Relaxed structures: β-In0.5Ga1.5O3/β-Al0.5In0.25Ga1.25O3 on β-In0.25Ga1.75O3(−201)

Each layer is strained to the substrate's lattice, and an alloy is one ordered cell. In a superlattice, the layers' middles were held while the interfaces relaxed.

A superlattice of the two layers (Al6Ga33In9O72), relaxed in r2SCAN:
120
Lattice="14.9957 0 0 0 3.086 0 5.9242 0 28.5044" pbc="T T T"
O 13.353 0 0.881
O 3.18 0 1.039
O 11.113 1.543 0.972
O 5.768 1.543 1.129
O 0.791 1.543 1.238
O 8.297 0 1.309
Ga 14.955 0 1.782
Ga 7.423 1.543 1.813
Ga 11.192 1.543 2.827
Ga 3.416 0 2.899
O 10.301 0 3.321
O 2.561 1.543 3.464
O 15.199 0 3.648
O 5.068 0 3.733
O 7.409 1.543 3.656
O 12.81 1.543 3.665
In 8.584 0 4.639
Al 1.149 1.543 4.647
Ga 13.49 0 4.659
Al 5.728 1.543 4.665
O 1.804 0 5.608
O 14.494 1.543 5.623
O 6.66 0 5.69
O 9.374 1.543 5.786
O 11.972 0 5.915
O 4.32 1.543 5.859
Ga 3.472 0 6.417
Ga 11.07 1.543 6.407
Ga 14.671 1.543 7.477
Ga 6.908 0 7.553
O 13.819 0 8.02
O 6.06 1.543 8.116
O 3.709 0 8.29
O 10.935 1.543 8.268
O 16.302 1.543 8.313
O 8.563 0 8.382
Ga 1.989 0 9.295
In 12.096 0 9.307
Al 4.658 1.543 9.314
Al 9.233 1.543 9.296
O 5.315 0 10.263
O 10.178 0 10.345
O 3 1.543 10.285
O 7.827 1.543 10.524
O 12.887 1.543 10.46
O 15.47 0 10.572
Ga 6.978 0 11.095
Ga 14.583 1.543 11.105
Ga 3.15 1.543 12.146
Ga 10.463 0 12.214
O 17.293 0 12.689
O 9.619 1.543 12.76
O 7.159 0 12.97
O 4.767 1.543 12.995
O 14.469 1.543 12.969
O 12.102 0 13.082
Ga 5.436 0 13.986
In 15.618 0 14.018
Ga 8.17 1.543 14.021
Al 12.763 1.543 14.005
O 8.857 0 15.012
O 6.403 1.543 14.996
O 13.694 0 15.057
O 11.364 1.543 15.233
O 16.375 1.543 15.199
O 3.937 0 15.283
Ga 10.534 0 15.825
Ga 18.07 1.543 15.854
Ga 6.532 1.543 16.846
Ga 13.966 0 16.922
O 5.728 0 17.46
O 13.164 1.543 17.506
O 8.193 1.543 17.567
O 10.781 0 17.695
O 18.006 1.543 17.72
O 15.587 0 17.82
In 4.083 0 18.817
In 8.877 0 18.782
Ga 11.735 1.543 18.781
Ga 16.228 1.543 18.816
O 12.364 0 19.797
O 17.183 0 19.909
O 9.979 1.543 19.855
O 4.752 1.543 20.046
O 14.794 1.543 20.111
O 7.245 0 20.185
Ga 13.984 0 20.695
Ga 6.407 1.543 20.763
Ga 10.027 1.543 21.701
Ga 17.447 0 21.77
O 9.19 0 22.28
O 11.683 1.543 22.419
O 16.636 1.543 22.354
O 14.248 0 22.556
O 6.455 1.543 22.609
O 19.067 0 22.667
In 7.543 0 23.65
In 12.352 0 23.647
Ga 15.201 1.543 23.617
Ga 19.695 1.543 23.684
O 15.826 0 24.645
O 13.453 1.543 24.696
O 5.643 0 24.756
O 8.209 1.543 24.872
O 18.259 1.543 24.948
O 10.716 0 25.022
Ga 17.45 0 25.525
Ga 9.865 1.543 25.563
Ga 13.523 1.543 26.536
Ga 5.868 0 26.613
O 12.68 0 27.106
O 20.054 1.543 27.215
O 15.182 1.543 27.256
O 17.764 0 27.381
O 9.891 1.543 27.406
O 7.504 0 27.472
In 10.993 0 28.435
Al 18.665 1.543 28.415
In 15.876 0 28.469
Ga 8.146 1.543 28.474
